Relaxed structures: amorphous Sn43In29Ga20Hf8 oxide

A learned potential made each cell by melting and quenching, and DFT then relaxed it at 0 K.

A cell of the glass, with its volume free (Ga7Hf3In11O65Sn16), relaxed in r2SCAN+rVV10:
102
Lattice="10.9028 0 0 0 10.9028 0 0 0 10.9028" pbc="T T T"
O 9.325 6.376 0.034
O 10.249 3.867 0.545
In 4.25 7.378 0.616
O 8.166 9.188 0.772
Sn 3.263 1.488 0.946
O 2.222 7.542 0.943
Sn 6.107 10.024 0.9
O 6.717 1.156 1.167
In 0.353 10.847 1.192
O 7.634 4.16 1.327
O 1.791 4.57 1.393
In 8.737 2.376 1.485
Sn 9.273 7.633 1.603
O 0.076 8.857 1.752
O 4.484 0.181 1.9
O 4.772 5.608 1.858
O 5.472 8.411 1.891
O 4.282 2.828 2.099
Ga 0.047 4.667 2.109
Ga 6.557 5.269 2.206
O 7.492 6.85 2.208
O 1.885 0.885 2.35
O 9.868 0.857 2.424
O 10.654 6.419 2.619
Ga 5.671 1.622 2.783
Sn 3.283 4.554 2.762
Sn 1.392 7.721 2.846
O 6.737 10.176 3.137
O 9.924 3.541 3.186
O 7.405 2.147 3.353
O 8.918 8.514 3.445
O 2.997 8.81 3.502
Sn 6.741 8.19 3.55
O 2.455 6.225 3.709
In 3.263 10.812 3.74
O 1.877 3.479 3.817
In 8.45 0.12 3.877
In 0.463 1.898 3.973
O 7.001 4.987 4.008
O 4.832 1.146 4.432
Sn 8.344 3.5 4.573
O 4.186 4.241 4.597
O 5.323 7.158 4.555
O 1.573 0.312 4.833
O 0.729 8.257 4.861
O 9.451 1.74 4.981
In 3.282 7.569 5.241
Sn 9.62 8.122 5.324
O 9.827 10.132 5.359
Hf 5.612 5.369 5.498
O 7.56 8.225 5.518
Sn 2.505 3.764 5.747
O 7.333 0.457 5.862
O 6.648 3.332 5.884
O 0.846 2.593 6.002
O 9.204 4.562 6.006
Ga 1.181 9.902 6.014
Sn 5.62 1.596 6.259
O 2.891 9.246 6.486
O 3.859 6.006 6.553
Sn 9.364 0.661 6.736
O 3.877 2.654 6.772
O 1.414 4.992 6.92
In 6.811 9.523 6.973
O 10.093 7.362 7.052
Sn 10.642 3.751 7.225
O 6.63 5.725 7.158
O 5.172 10.819 7.313
O 0.303 10.822 7.473
O 9.066 2.379 7.617
In 7.617 3.937 7.819
O 5.407 8.274 7.85
O 8.551 10.176 7.894
O 6.016 2.417 8.257
In 2.848 6.004 8.423
Sn 3.892 9.632 8.427
O 2.915 0.64 8.527
Ga 3.79 2.414 8.653
O 0.603 2.709 8.72
O 9.522 4.801 8.682
Sn 6.332 6.745 8.856
Hf 10.02 6.773 8.929
O 2.557 8.16 8.898
O 8.041 7.816 9.031
Sn 0.999 0.787 9.206
O 3.071 4.014 9.217
O 0.977 6.057 9.513
O 7.057 5.012 9.626
O 4.593 6.376 9.749
Hf 8.842 9.7 9.808
O 10.557 8.528 9.864
O 6.954 10.66 9.94
Sn 6.556 1.714 10.064
O 10.136 0.321 10.261
O 4.553 1.802 10.316
O 8.268 2.626 10.275
In 1.205 4.016 10.287
Ga 1.46 8.409 10.372
O 4.653 9.346 10.422
Ga 8.601 4.607 10.634
O 1.742 10.259 10.61
O 1.642 1.956 10.857

A cell of the glass, with its volume free (Ga8Hf3In10O65Sn16), relaxed in r2SCAN+rVV10:
102
Lattice="10.8355 0 0 0 10.8355 0 0 0 10.8355" pbc="T T T"
Hf 2.891 3.489 0.387
In 10.004 3.532 0.354
O 7.525 7.204 0.352
Sn 6.646 3.988 0.454
In 6.239 8.885 0.524
O 4.398 8.104 0.673
O 6.988 0.762 0.861
O 4.987 2.65 1.066
Sn 2.925 9.489 1.145
O 10.243 8.189 1.385
O 8.118 3.129 1.634
O 9.335 0.16 1.747
O 2.623 4.921 1.724
O 9.678 5.532 1.715
In 0.891 6.133 1.682
In 4.222 6.28 1.713
O 5.975 5.241 1.779
O 2.634 2.096 1.91
Sn 8.452 7.239 2.229
O 1.463 10.503 2.191
O 2.447 7.684 2.277
Ga 8.01 1.38 2.401
O 10.758 3.106 2.365
O 6.927 8.695 2.464
O 4.381 10.443 2.562
Sn 4.384 1.666 2.842
Sn 10.601 9.696 2.873
O 6.345 1.379 3.307
Sn 1.206 1.913 3.293
In 9.064 4.182 3.296
O 0.865 5.969 3.719
O 7.985 5.999 3.726
O 9.291 8.465 3.772
In 6.061 10.016 3.834
O 4.067 6.006 3.904
O 8.636 2.197 4.117
O 0.062 0.527 4.209
O 4.334 3.173 4.171
Sn 2.45 7.138 4.289
O 2.862 1.098 4.381
O 1.09 8.736 4.479
O 8.055 10.649 4.661
O 1.524 3.261 4.897
O 6.831 4.02 4.897
Ga 5.108 4.815 4.906
Ga 6.799 2.2 5.054
Ga 0.673 4.866 5.213
O 9.698 4.561 5.335
O 3.677 8.423 5.292
In 2.417 10.167 5.308
O 5.458 0.892 5.525
Ga 8.359 8.989 5.513
Sn 9.429 0.957 5.595
O 6.373 8.954 5.624
Ga 3.234 2.664 5.681
Sn 7.95 5.617 5.757
O 6.006 6.236 5.9
O 1.522 6.307 6.088
O 8.9 7.341 6.262
In 0.135 7.882 6.297
O 10.078 9.793 6.283
O 4.457 3.944 6.538
O 7.84 1.916 6.749
Hf 5.008 7.727 6.83
O 10.56 1.539 7.1
Sn 6.118 10.729 7.072
O 2.6 1.811 7.171
O 1.891 9.872 7.236
O 7.953 10.099 7.345
O 7.788 4.877 7.653
O 4.611 9.525 7.654
O 2.111 4.393 7.941
O 3.773 6.508 7.857
In 0.137 10.585 8.119
O 0.754 7.712 8.295
O 6.59 7.664 8.314
O 5.228 1.034 8.379
Sn 1.073 2.692 8.355
Sn 8.448 3.049 8.434
O 10.271 3.845 8.381
In 3.2 0.125 8.547
Sn 4.293 4.489 8.465
Ga 8.032 8.907 8.714
Sn 1.941 6.199 8.821
O 9.125 7.448 9.097
O 1.381 0.931 9.323
Sn 7.574 6.16 9.296
O 3.98 2.818 9.612
O 6.807 2.667 9.654
O 5.845 5.14 9.667
O 9.736 9.864 9.666
O 9.312 1.812 9.942
O 7.127 10.041 9.9
O 3.271 5.308 10.12
Sn 10.758 8.135 10.203
Hf 5.49 1.275 10.335
O 8.402 4.575 10.256
O 0.655 6.252 10.444
O 1.099 3.333 10.459
O 1.724 8.971 10.467
O 3.977 10.753 10.649
Ga 8.639 0.268 10.75

A cell of the glass, with its volume free (Ga7Hf3In11O63Sn15), relaxed in r2SCAN+rVV10:
99
Lattice="10.7611 0 0 0 10.7611 0 0 0 10.7611" pbc="T T T"
O 7.355 4.245 0.018
Ga 2.713 10.633 0.031
O 0.832 0.915 0.069
O 1.464 6.72 0.102
Ga 3.871 3.031 0.348
Sn 3.358 7.152 0.331
Hf 10.499 9.822 0.309
O 7.215 9.412 0.394
O 9.666 2.864 0.559
O 9.762 8.016 0.722
O 3.993 5.155 0.772
Sn 7.821 7.425 0.851
O 3.507 1.176 1.043
O 7.012 1.264 0.97
O 1.537 9.59 1.237
Sn 0.766 2.704 1.3
Ga 10.663 6.195 1.264
O 5.857 6.896 1.324
Sn 7.862 3.057 1.503
O 9.348 10.74 1.738
O 4.769 2.961 2.046
O 8.852 5.981 1.985
O 0.614 4.53 2.189
Sn 7.392 10.343 2.217
O 3.49 7.738 2.294
O 5.424 10.096 2.528
In 4.962 4.953 2.644
O 0.752 7.042 2.77
O 7.532 8.319 2.796
O 7.006 4.245 2.909
Hf 4.307 1.148 2.972
O 0.879 1.683 3.015
Sn 5.417 8.097 2.964
Sn 1.755 8.781 3.018
O 8.569 2.184 3.165
Sn 9.924 0.74 3.542
Ga 1.428 5.5 3.56
O 3.021 10.335 3.64
O 3.151 4.957 3.807
O 0.045 9.653 3.816
In 8.183 5.854 3.91
O 5.925 6.357 3.988
O 5.957 1.331 4.132
O 8.17 10.43 4.172
O 3.216 2.209 4.359
In 7.18 3.027 4.633
O 2.379 8.014 4.775
O 5.099 8.476 4.945
Ga 1.504 1.721 5.089
O 9.012 4.273 5.118
In 9.379 8.76 5.08
O 0.661 5.883 5.235
O 10.397 1.467 5.336
O 5.494 4.3 5.326
Sn 3.503 3.872 5.537
Sn 3.448 9.585 5.505
O 8.246 7.095 5.624
In 6.731 0.002 5.731
O 1.517 3.426 6
Hf 5.369 6.413 5.999
O 2.331 0.427 6.209
O 7.311 1.979 6.425
O 3.492 5.838 6.36
O 0.278 8.546 6.416
Sn 10.528 4.608 6.54
Sn 1.809 7.141 6.507
O 4.857 10.618 6.524
O 8.614 10.122 6.725
O 4.182 2.719 7.103
In 9.241 1.549 7.18
O 3.196 8.496 7.233
O 6.198 7.826 7.287
Ga 3.683 0.988 7.424
O 6.24 5.256 7.647
O 8.906 5.061 7.727
O 0.179 0.589 7.847
Sn 7.827 6.737 7.833
In 6.118 3.102 7.9
O 0.893 5.986 7.856
Sn 10.213 9.519 7.973
O 10.49 3.164 8.079
O 9.397 7.745 8.459
In 4.826 8.77 8.672
O 5.84 10.633 8.794
O 7.859 2.123 8.929
In 1.211 1.966 9.016
O 2.943 0.805 9.071
O 4.324 6.817 9.375
Ga 0.241 6.935 9.379
O 0.698 8.876 9.423
In 9.076 3.999 9.561
O 9.182 10.44 9.591
O 5 3.353 9.677
O 7.254 6.76 9.791
Sn 7.331 0.337 9.923
In 5.655 5.359 10.04
O 10.078 5.615 10.321
O 3.704 9.109 10.446
O 2.026 3.274 10.601

A cell of the glass, with its volume free (Ga7Hf3In11O65Sn16), relaxed in r2SCAN+rVV10:
102
Lattice="10.9547 0 0 0 10.9547 0 0 0 10.9547" pbc="T T T"
O 9.839 1.934 0.442
O 1.442 2.782 0.365
O 4.273 3.253 0.756
O 0.992 0.192 1.148
O 3.643 6.3 1.087
Sn 10.909 9.434 1.157
O 9.932 7.6 1.338
O 7.573 6.181 1.521
O 8.937 10.095 1.515
Ga 2.733 0.533 1.621
In 10.847 3.567 1.555
O 5.805 1.116 1.652
O 0.493 5.634 1.691
Sn 7.929 8.244 1.731
Hf 7.798 1.875 1.841
In 4.409 8.135 1.803
O 8.851 3.529 2.223
O 6.463 3.367 2.542
O 3.553 10.094 2.503
O 6.188 8.806 2.646
O 2.662 1.989 2.733
In 2.481 5.817 2.721
Sn 4.519 2.867 2.758
O 0.777 8.746 2.911
Sn 7.63 4.857 3.201
O 7.7 0.754 3.414
Hf 10.503 7.019 3.401
O 3.352 7.589 3.513
In 5.6 10.649 3.514
O 0.245 3.012 3.599
O 8.596 7.915 3.627
O 3.839 4.513 3.657
O 9.445 5.371 3.973
Sn 2.403 9.285 4.124
O 4.954 1.536 4.18
Ga 1.531 1.871 4.31
O 6.378 5.911 4.252
O 1.121 6.01 4.272
O 1.825 0.131 4.787
Ga 8.186 0.128 5.011
O 8.068 3.44 5.03
Sn 10.04 3.766 5.095
In 6.96 7.758 5.069
O 4.199 9.851 5.075
O 9.812 10.417 5.307
O 10.613 7.647 5.371
O 6.791 9.905 5.352
In 4.527 5.321 5.465
O 2.691 2.631 5.592
In 3.869 0.966 5.912
O 5.11 7.214 6.029
O 2.199 8.309 5.961
O 0.024 2.163 6.067
Sn 1.099 6.579 6.313
Ga 9.724 8.877 6.364
Ga 7.065 2.779 6.475
O 8.275 1.139 6.607
O 10.933 4.812 6.561
O 5.74 1.504 6.737
O 2.697 5.386 6.679
O 5.757 4.249 6.753
O 8.245 7.791 6.809
Sn 4.036 8.662 6.8
Ga 10.117 0.763 6.976
In 1.608 3.543 7.081
O 10.783 9.989 7.473
O 3.895 10.59 7.543
In 6.461 10.744 7.557
O 5.703 8.779 8.076
O 7.735 3.396 8.154
O 0.386 7.229 8.181
O 8.167 9.877 8.449
O 2.888 8.402 8.567
Sn 7.49 7.944 8.738
O 10.135 1.651 8.779
O 1.908 2.599 8.849
Sn 5.905 4.381 8.766
Sn 0.832 9.05 8.897
O 4.752 2.751 9.185
O 4.116 5.188 9.333
O 6.693 6.182 9.274
O 1.813 10.75 9.348
Sn 3.825 10.187 9.541
O 5.698 0.031 9.602
Sn 8.796 2.891 9.792
O 9.087 6.956 9.805
O 1.628 5.383 10.086
In 3.201 6.908 10.078
Sn 0.62 1.224 10.229
Sn 2.929 3.728 10.191
O 10.414 10.141 10.22
In 8.293 10.451 10.421
O 7.114 3.954 10.563
O 9.737 4.569 10.582
Hf 10.885 6.34 10.641
O 7.523 1.449 10.684
Sn 5.37 1.679 10.725
Ga 7.914 5.664 10.702
O 1.066 8.123 10.763
O 7.254 8.635 10.798
O 4.096 8.701 10.82
O 3.558 0.736 10.946

A cell of the glass, with its volume free (Ga8Hf3In10O65Sn16), relaxed in r2SCAN+rVV10:
102
Lattice="10.8607 0 0 0 10.8607 0 0 0 10.8607" pbc="T T T"
O 0.119 0.859 0.049
O 3.475 3.701 0.075
O 7.615 8.779 0.306
O 4.985 6.092 0.433
O 7.936 6.156 0.407
O 4.806 8.66 0.351
Sn 10.543 2.821 0.626
Ga 10.339 10.075 0.646
In 7.118 10.764 0.75
In 7.554 3.659 0.907
O 0.06 4.844 1.106
Sn 6.389 7.442 1.068
O 0.027 8.329 1.083
Ga 2.989 2.102 1.155
Sn 9.882 6.541 1.434
Ga 4.513 4.585 1.525
O 6.738 1.809 1.641
In 2.994 9.49 1.624
O 9.041 10.809 1.69
O 1.393 2.75 1.848
O 9.283 2.949 2.245
O 6.34 4.742 2.196
O 4.234 2.917 2.378
O 3.143 5.394 2.539
O 3.445 0.567 2.602
Sn 1.299 4.689 2.695
O 5.993 10.378 2.835
O 0.619 6.589 2.886
O 1.343 9.931 2.866
Sn 5.384 1.432 3.032
O 8.84 6.04 3.026
O 6.324 7.524 3.07
O 3.733 8.298 3.153
Ga 9.131 10.76 3.504
Sn 7.106 5.75 3.906
O 9.365 9.017 3.904
In 0.512 8.331 4.028
Ga 2.202 0.112 4.206
Hf 9.492 2.797 4.162
O 0.468 3.652 4.166
Sn 5.274 9.062 4.186
O 10.468 0.972 4.292
O 7.945 1.179 4.258
In 3.536 6.457 4.327
O 5.235 5.212 4.537
O 7.965 4.028 4.868
O 5.547 1.882 5.092
O 3.835 10.504 5.245
O 2.002 5.23 5.258
O 2.13 7.671 5.339
O 6.74 9.528 5.5
O 1.852 1.444 5.577
Ga 5.276 3.771 5.636
O 7.349 6.789 5.643
O 1.082 9.896 5.571
O 10.338 7.169 5.674
O 4.628 7.835 5.718
O 3.538 3.264 5.847
In 8.674 8.369 5.769
Sn 7.107 0.605 6
Ga 0.038 0.475 6.08
Hf 1.452 3.454 6.061
O 10.143 3.05 6.26
O 9.002 10.511 6.4
Sn 1.034 6.498 6.591
In 2.863 9.093 6.7
Hf 3.82 1.434 6.777
Sn 8.395 3.932 6.894
O 6.37 4.458 6.976
In 6.082 7.591 7.168
O 7.706 2.071 7.334
O 5.674 0.333 7.458
O 1.18 4.839 7.682
O 10.836 0.687 7.922
O 2.292 2.517 7.922
O 9.051 5.423 7.905
O 1.478 7.873 7.995
O 8.113 8.314 8.008
O 2.86 10.835 8.026
O 4.856 2.642 8.08
O 4.368 8.407 8.396
In 9.112 10.315 8.483
O 3.913 5.423 8.615
Ga 5.535 4.523 8.661
O 6.321 6.393 8.903
Sn 6.425 1.69 8.998
Sn 1.374 1.172 9.238
Sn 2.323 4.334 9.339
Sn 8.315 6.652 9.269
In 4.13 10.19 9.621
O 7.954 0.557 9.703
O 10.479 9.457 9.706
O 0.922 3.063 9.909
O 6.419 3.525 9.919
Sn 3.91 7.122 9.934
Sn 0.809 7.855 9.928
O 10.133 6.624 10.089
O 2.09 6.239 10.26
O 5.465 0.602 10.419
O 8.99 3.27 10.398
O 2.475 8.86 10.495
O 2.785 0.768 10.683

A cell of the glass, with its volume free (Ga7Hf3In11O65Sn16), relaxed in r2SCAN+rVV10:
102
Lattice="10.8219 0 0 0 10.8219 0 0 0 10.8219" pbc="T T T"
O 2.262 4.981 0.172
Ga 4.112 5.151 0.316
Sn 1.325 10.763 0.276
Sn 9.77 2.611 0.405
O 4.207 3.204 0.413
In 6.547 3.222 0.351
O 3.879 7.16 0.424
O 3.289 9.775 0.37
O 10.588 6.479 0.681
O 10.306 0.55 0.933
O 8.312 4.217 0.919
In 5.172 10.722 0.947
O 8.469 9.084 1.021
O 0.996 8.874 1.051
O 8.089 1.781 1.317
Sn 8.801 6.037 1.414
In 5.941 7.289 1.419
O 0.573 3.052 1.505
Hf 2.617 2.401 1.55
O 5.276 5.296 1.791
Sn 2.808 8.332 1.838
In 0.991 5.078 1.956
Sn 8.665 10.797 1.997
O 1.88 0.605 2.247
O 4.36 1.351 2.336
O 4.844 8.822 2.263
O 6.649 10.8 2.606
O 7.59 6.984 2.692
O 2.669 3.958 2.791
O 2.223 6.614 2.847
O 9.931 5.256 2.898
In 4.325 4.832 3.628
Sn 5.753 1.366 3.811
O 10.688 8.057 3.799
O 2.7 8.954 3.801
O 9.286 10.473 3.915
In 2.455 0.261 4.171
O 7.461 4.655 4.277
In 4.958 8.813 4.294
O 5.174 6.649 4.403
O 9.852 2.449 4.496
O 5.159 3.128 4.483
Ga 7.09 6.462 4.503
Sn 1.363 7.129 4.639
Hf 9.462 4.365 4.675
O 4.555 0.099 4.903
O 7.09 8.437 4.873
O 0.63 5.182 5.022
Sn 9.233 8.647 4.977
O 7.173 1.569 5.179
O 2.072 2.094 5.262
O 3.365 5.005 5.515
Sn 9.067 0.973 5.574
O 8.772 6.636 5.576
In 6.564 3.568 6.049
Sn 1.838 3.972 6.161
O 2.224 10.306 6.184
O 2.353 7.396 6.314
O 4.933 8.68 6.377
O 8.47 9.925 6.384
O 8.655 3.972 6.486
In 4.26 6.566 6.619
O 10.564 8.137 6.606
Ga 6.802 9.117 6.734
O 10.691 0.248 6.826
O 6.076 5.508 6.823
Ga 1.448 1.241 6.85
Sn 4.091 10.526 7.03
O 0.505 2.887 7.204
O 8.632 1.615 7.463
Sn 9.39 6.787 7.585
O 6.01 10.613 7.627
O 0.006 5.361 7.683
In 1.435 8.803 7.668
O 3.125 1.329 7.766
O 5.679 2.611 7.764
O 7.377 7.868 8.04
O 2.693 4.285 8.16
Hf 9.538 3.495 8.255
O 3.291 9.405 8.508
Ga 9.925 0.252 8.577
Sn 6.969 1.301 8.63
O 8.384 5.384 8.61
O 4.728 6.992 8.671
Sn 6.497 5.979 8.757
In 3.944 2.657 9.144
Sn 1.268 5.216 9.281
O 1.485 7.248 9.271
O 9.572 7.943 9.319
O 8.244 10.578 9.284
O 10.361 1.814 9.425
O 0.507 9.938 9.359
O 7.949 2.845 9.568
Ga 4.154 8.407 9.783
O 5.52 4.692 9.896
O 10.499 4.209 9.979
Sn 7.82 8.75 9.978
O 5.703 1.316 10.252
O 2.329 1.568 10.515
Ga 0.208 7.96 10.458
O 5.843 9.089 10.472
O 7.33 6.821 10.705
